Relaxed structures from a DFT study of atomic Al adsorbed on Al-terminated θ-CuAl2(001) precovered with 10.9 Al per nm²

They can include metastable forms and reference structures, such as a clean host or a free molecule. Learned potentials proposed many of the starting structures, and made any amorphous part.

A slab (Al81Cu24), relaxed in rev-vdW-DF2 with the first 48 atoms held:
105
Lattice="12.0884 0 0 0 12.0884 0 0 0 22.5" pbc="T T F"
Al 3.979 0.957 6
Al 10.023 0.957 6
Al 0.957 2.065 6
Al 7.001 2.065 6
Al 5.088 3.979 6
Al 11.132 3.979 6
Al 2.065 5.088 6
Al 8.11 5.088 6
Al 3.979 7.001 6
Al 10.023 7.001 6
Al 0.957 8.11 6
Al 7.001 8.11 6
Al 5.088 10.023 6
Al 11.132 10.023 6
Al 2.065 11.132 6
Al 8.11 11.132 6
Cu 0 0 7.218
Cu 6.044 0 7.218
Cu 3.022 3.022 7.218
Cu 9.066 3.022 7.218
Cu 0 6.044 7.218
Cu 6.044 6.044 7.218
Cu 3.022 9.066 7.218
Cu 9.066 9.066 7.218
Al 2.065 0.957 8.435
Al 8.11 0.957 8.435
Al 5.088 2.065 8.435
Al 11.132 2.065 8.435
Al 0.957 3.979 8.435
Al 7.001 3.979 8.435
Al 3.979 5.088 8.435
Al 10.023 5.088 8.435
Al 2.065 7.001 8.435
Al 8.11 7.001 8.435
Al 5.088 8.11 8.435
Al 11.132 8.11 8.435
Al 0.957 10.023 8.435
Al 7.001 10.023 8.435
Al 3.979 11.132 8.435
Al 10.023 11.132 8.435
Cu 0 0 9.653
Cu 6.044 0 9.653
Cu 3.022 3.022 9.653
Cu 9.066 3.022 9.653
Cu 0 6.044 9.653
Cu 6.044 6.044 9.653
Cu 3.022 9.066 9.653
Cu 9.066 9.066 9.653
Al 3.982 0.973 10.813
Al 10.008 0.96 10.823
Al 0.964 2.08 10.789
Al 11.154 3.97 10.793
Al 2.09 5.114 10.828
Al 8.11 5.093 10.819
Al 3.977 6.992 10.833
Al 10.038 7.04 10.846
Al 6.993 8.092 10.813
Al 5.073 9.994 10.798
Al 11.157 9.99 10.825
Al 2.039 11.12 10.813
Al 8.109 11.146 10.833
Al 6.98 2.075 10.857
Al 5.073 3.998 10.882
Al 0.979 8.087 10.894
Cu 12.066 0.002 12.103
Cu 3.058 3.034 12.113
Cu 9.078 3.013 12.118
Cu 6.059 6.016 12.135
Cu 0.014 6.073 12.101
Cu 2.982 9.053 12.136
Cu 9.056 9.112 12.137
Cu 6.029 12.063 12.114
Al 9.982 5.157 12.978
Al 6.823 9.887 13.011
Al 3.855 11.207 12.989
Al 2.015 0.996 13.074
Al 11.226 2.12 13.075
Al 1.033 4.027 13.111
Al 10.006 11.203 13.105
Al 8.049 0.967 13.207
Al 7.002 3.901 13.186
Al 8.118 7.06 13.152
Al 4.946 7.966 13.205
Al 0.911 10.039 13.188
Al 5.063 1.974 13.258
Al 3.941 5.114 13.306
Al 11.041 8.104 13.293
Al 2.066 7 13.37
Al 9.349 3.073 14.801
Al 11.968 5.85 14.773
Al 8.82 9.375 14.834
Al 5.831 11.732 14.844
Al 0.041 0.087 14.874
Al 2.887 2.869 14.881
Al 6.201 6.132 14.855
Al 3.239 9.325 14.901
Al 2.937 0.02 15.4
Al 0.109 3.064 15.446
Al 5.413 3.632 15.447
Al 8.948 5.705 15.389
Al 0.745 8.469 15.406
Al 6.048 8.953 15.441
Al 9.356 0.051 15.516
Al 7.209 1.727 15.779
Al 10.465 7.746 16.11

A slab (Al81Cu24), relaxed in rev-vdW-DF2 with the first 48 atoms held:
105
Lattice="12.0884 0 0 0 12.0884 0 0 0 22.5" pbc="T T F"
Al 3.979 0.957 6
Al 10.023 0.957 6
Al 0.957 2.065 6
Al 7.001 2.065 6
Al 5.088 3.979 6
Al 11.132 3.979 6
Al 2.065 5.088 6
Al 8.11 5.088 6
Al 3.979 7.001 6
Al 10.023 7.001 6
Al 0.957 8.11 6
Al 7.001 8.11 6
Al 5.088 10.023 6
Al 11.132 10.023 6
Al 2.065 11.132 6
Al 8.11 11.132 6
Cu 0 0 7.218
Cu 6.044 0 7.218
Cu 3.022 3.022 7.218
Cu 9.066 3.022 7.218
Cu 0 6.044 7.218
Cu 6.044 6.044 7.218
Cu 3.022 9.066 7.218
Cu 9.066 9.066 7.218
Al 2.065 0.957 8.435
Al 8.11 0.957 8.435
Al 5.088 2.065 8.435
Al 11.132 2.065 8.435
Al 0.957 3.979 8.435
Al 7.001 3.979 8.435
Al 3.979 5.088 8.435
Al 10.023 5.088 8.435
Al 2.065 7.001 8.435
Al 8.11 7.001 8.435
Al 5.088 8.11 8.435
Al 11.132 8.11 8.435
Al 0.957 10.023 8.435
Al 7.001 10.023 8.435
Al 3.979 11.132 8.435
Al 10.023 11.132 8.435
Cu 0 0 9.653
Cu 6.044 0 9.653
Cu 3.022 3.022 9.653
Cu 9.066 3.022 9.653
Cu 0 6.044 9.653
Cu 6.044 6.044 9.653
Cu 3.022 9.066 9.653
Cu 9.066 9.066 9.653
Al 3.992 1.01 10.814
Al 0.928 2.085 10.792
Al 11.139 3.963 10.823
Al 8.125 5.067 10.793
Al 3.962 6.978 10.802
Al 10.061 6.997 10.829
Al 0.978 8.075 10.821
Al 6.983 8.102 10.798
Al 5.087 10.008 10.79
Al 11.115 9.994 10.827
Al 2.057 11.165 10.763
Al 8.136 11.16 10.839
Al 10.045 0.98 10.915
Al 6.987 2.057 10.857
Al 5.064 3.994 10.856
Al 2.059 5.084 10.886
Cu 3.022 3.072 12.114
Cu 6.049 6.016 12.104
Cu 0.064 6.052 12.13
Cu 9.044 9.036 12.136
Cu 3.033 9.082 12.098
Cu 12.034 12.047 12.129
Cu 6.006 12.061 12.129
Cu 9.075 2.993 12.156
Al 0.869 9.885 12.919
Al 3.777 11.289 12.935
Al 8.219 6.82 12.965
Al 6.84 9.907 13.015
Al 1.928 1.088 13.1
Al 6.915 3.869 13.108
Al 8.051 0.885 13.19
Al 0.837 3.844 13.239
Al 10.181 5.021 13.158
Al 4.957 7.98 13.173
Al 4.988 1.936 13.315
Al 3.953 5.145 13.27
Al 2.126 7.083 13.31
Al 11.03 8.01 13.323
Al 10.005 11.042 13.292
Al 11.093 1.913 13.454
Al 8.707 8.918 14.738
Al 2.868 3.028 14.817
Al 9.058 3.161 14.796
Al 0.178 5.954 14.825
Al 6.234 6.184 14.788
Al 0.294 11.789 14.815
Al 3.27 9.458 14.876
Al 5.715 11.654 14.87
Al 0.743 8.759 15.309
Al 3.012 0.228 15.379
Al 5.376 3.756 15.423
Al 8.894 5.804 15.389
Al 6.012 8.95 15.436
Al 9.532 0.575 15.507
Al 6.971 1.72 15.691
Al 10.567 10.295 16.085
Al 10.597 7.612 16.238

A slab (Al81Cu24), relaxed in rev-vdW-DF2 with the first 48 atoms held:
105
Lattice="12.0884 0 0 0 12.0884 0 0 0 22.5" pbc="T T F"
Al 3.979 0.957 6
Al 10.023 0.957 6
Al 0.957 2.065 6
Al 7.001 2.065 6
Al 5.088 3.979 6
Al 11.132 3.979 6
Al 2.065 5.088 6
Al 8.11 5.088 6
Al 3.979 7.001 6
Al 10.023 7.001 6
Al 0.957 8.11 6
Al 7.001 8.11 6
Al 5.088 10.023 6
Al 11.132 10.023 6
Al 2.065 11.132 6
Al 8.11 11.132 6
Cu 0 0 7.218
Cu 6.044 0 7.218
Cu 3.022 3.022 7.218
Cu 9.066 3.022 7.218
Cu 0 6.044 7.218
Cu 6.044 6.044 7.218
Cu 3.022 9.066 7.218
Cu 9.066 9.066 7.218
Al 2.065 0.957 8.435
Al 8.11 0.957 8.435
Al 5.088 2.065 8.435
Al 11.132 2.065 8.435
Al 0.957 3.979 8.435
Al 7.001 3.979 8.435
Al 3.979 5.088 8.435
Al 10.023 5.088 8.435
Al 2.065 7.001 8.435
Al 8.11 7.001 8.435
Al 5.088 8.11 8.435
Al 11.132 8.11 8.435
Al 0.957 10.023 8.435
Al 7.001 10.023 8.435
Al 3.979 11.132 8.435
Al 10.023 11.132 8.435
Cu 0 0 9.653
Cu 6.044 0 9.653
Cu 3.022 3.022 9.653
Cu 9.066 3.022 9.653
Cu 0 6.044 9.653
Cu 6.044 6.044 9.653
Cu 3.022 9.066 9.653
Cu 9.066 9.066 9.653
Al 3.973 0.992 10.804
Al 0.962 2.071 10.821
Al 5.087 3.978 10.829
Al 11.163 3.952 10.827
Al 8.139 5.113 10.794
Al 3.95 6.982 10.815
Al 0.968 8.088 10.831
Al 6.999 8.095 10.818
Al 5.081 10.008 10.812
Al 11.138 9.999 10.805
Al 2.05 11.159 10.781
Al 8.125 11.17 10.82
Al 10.051 0.998 10.874
Al 7.001 2.049 10.851
Al 2.041 5.071 10.878
Al 10.042 7.023 10.858
Cu 12.075 0.002 12.122
Cu 9.08 3.006 12.113
Cu 3.045 3.058 12.116
Cu 6.051 6.04 12.125
Cu 0.018 6.051 12.109
Cu 3.024 9.105 12.125
Cu 9.055 9.081 12.13
Cu 5.998 12.066 12.127
Al 6.974 3.939 13.029
Al 10.041 5.091 13.048
Al 0.865 9.929 13.009
Al 6.875 9.932 13.025
Al 3.73 11.345 12.968
Al 3.916 5.18 13.138
Al 9.958 11.208 13.05
Al 1.871 1.19 13.244
Al 5.075 2.018 13.206
Al 8.131 7.013 13.173
Al 5.01 8.031 13.153
Al 7.974 0.97 13.268
Al 0.959 3.94 13.308
Al 2.019 7.122 13.256
Al 11.028 8.06 13.31
Al 11.145 2.03 13.369
Al 9.023 3.11 14.76
Al 12.049 5.961 14.789
Al 8.891 9.378 14.807
Al 5.718 11.71 14.834
Al 3.154 3.024 14.88
Al 6.128 6.087 14.867
Al 3.328 9.397 14.889
Al 0.193 11.805 14.852
Al 2.983 0.179 15.448
Al 9.713 0.365 15.405
Al 5.906 3.442 15.436
Al 9.026 5.749 15.436
Al 0.79 8.701 15.414
Al 6.119 8.922 15.425
Al 2.659 5.684 15.533
Al 7.365 1.308 16.028
Al 10.54 7.811 16.138

A slab (Al81Cu24), relaxed in rev-vdW-DF2 with the first 48 atoms held:
105
Lattice="12.0884 0 0 0 12.0884 0 0 0 22.5" pbc="T T F"
Al 3.979 0.957 6
Al 10.023 0.957 6
Al 0.957 2.065 6
Al 7.001 2.065 6
Al 5.088 3.979 6
Al 11.132 3.979 6
Al 2.065 5.088 6
Al 8.11 5.088 6
Al 3.979 7.001 6
Al 10.023 7.001 6
Al 0.957 8.11 6
Al 7.001 8.11 6
Al 5.088 10.023 6
Al 11.132 10.023 6
Al 2.065 11.132 6
Al 8.11 11.132 6
Cu 0 0 7.218
Cu 6.044 0 7.218
Cu 3.022 3.022 7.218
Cu 9.066 3.022 7.218
Cu 0 6.044 7.218
Cu 6.044 6.044 7.218
Cu 3.022 9.066 7.218
Cu 9.066 9.066 7.218
Al 2.065 0.957 8.435
Al 8.11 0.957 8.435
Al 5.088 2.065 8.435
Al 11.132 2.065 8.435
Al 0.957 3.979 8.435
Al 7.001 3.979 8.435
Al 3.979 5.088 8.435
Al 10.023 5.088 8.435
Al 2.065 7.001 8.435
Al 8.11 7.001 8.435
Al 5.088 8.11 8.435
Al 11.132 8.11 8.435
Al 0.957 10.023 8.435
Al 7.001 10.023 8.435
Al 3.979 11.132 8.435
Al 10.023 11.132 8.435
Cu 0 0 9.653
Cu 6.044 0 9.653
Cu 3.022 3.022 9.653
Cu 9.066 3.022 9.653
Cu 0 6.044 9.653
Cu 6.044 6.044 9.653
Cu 3.022 9.066 9.653
Cu 9.066 9.066 9.653
Al 3.968 1.003 10.826
Al 0.96 2.062 10.837
Al 6.964 2.066 10.822
Al 11.157 3.944 10.802
Al 8.14 5.102 10.798
Al 3.959 6.979 10.811
Al 10.058 7.014 10.838
Al 6.995 8.091 10.787
Al 5.071 10.004 10.796
Al 11.155 9.981 10.791
Al 2.056 11.156 10.765
Al 8.131 11.18 10.797
Al 10.053 1.009 10.874
Al 5.045 4.008 10.85
Al 2.06 5.078 10.905
Al 1 8.064 10.86
Cu 9.044 2.998 12.127
Cu 3.012 3.061 12.146
Cu 6.077 6.038 12.124
Cu 0.04 6.056 12.11
Cu 3.02 9.085 12.114
Cu 9.067 9.073 12.112
Cu 5.986 12.062 12.125
Cu 12.066 12.085 12.138
Al 6.857 9.847 12.944
Al 6.896 3.877 12.975
Al 0.869 9.923 12.993
Al 9.924 11.198 13.01
Al 3.717 11.31 12.964
Al 10.089 5.043 13.055
Al 8.212 6.965 13.077
Al 0.808 3.881 13.249
Al 4.968 7.961 13.175
Al 7.968 0.968 13.254
Al 1.849 1.179 13.304
Al 4.981 1.959 13.314
Al 4 5.173 13.289
Al 2.096 7.045 13.341
Al 11.013 8.042 13.297
Al 11.029 1.964 13.426
Al 5.844 11.657 14.705
Al 8.928 3.138 14.79
Al 2.937 3.222 14.835
Al 0.002 5.946 14.773
Al 3.285 9.278 14.815
Al 8.866 9.364 14.782
Al 0.014 11.785 14.83
Al 6.327 6.213 14.874
Al 5.704 3.7 15.344
Al 9.508 0.137 15.442
Al 9.074 5.764 15.407
Al 0.739 8.675 15.359
Al 6.099 8.976 15.402
Al 2.681 11.87 15.432
Al 7.267 1.427 16.013
Al 10.534 7.808 16.131
Al 4.559 1.455 16.191
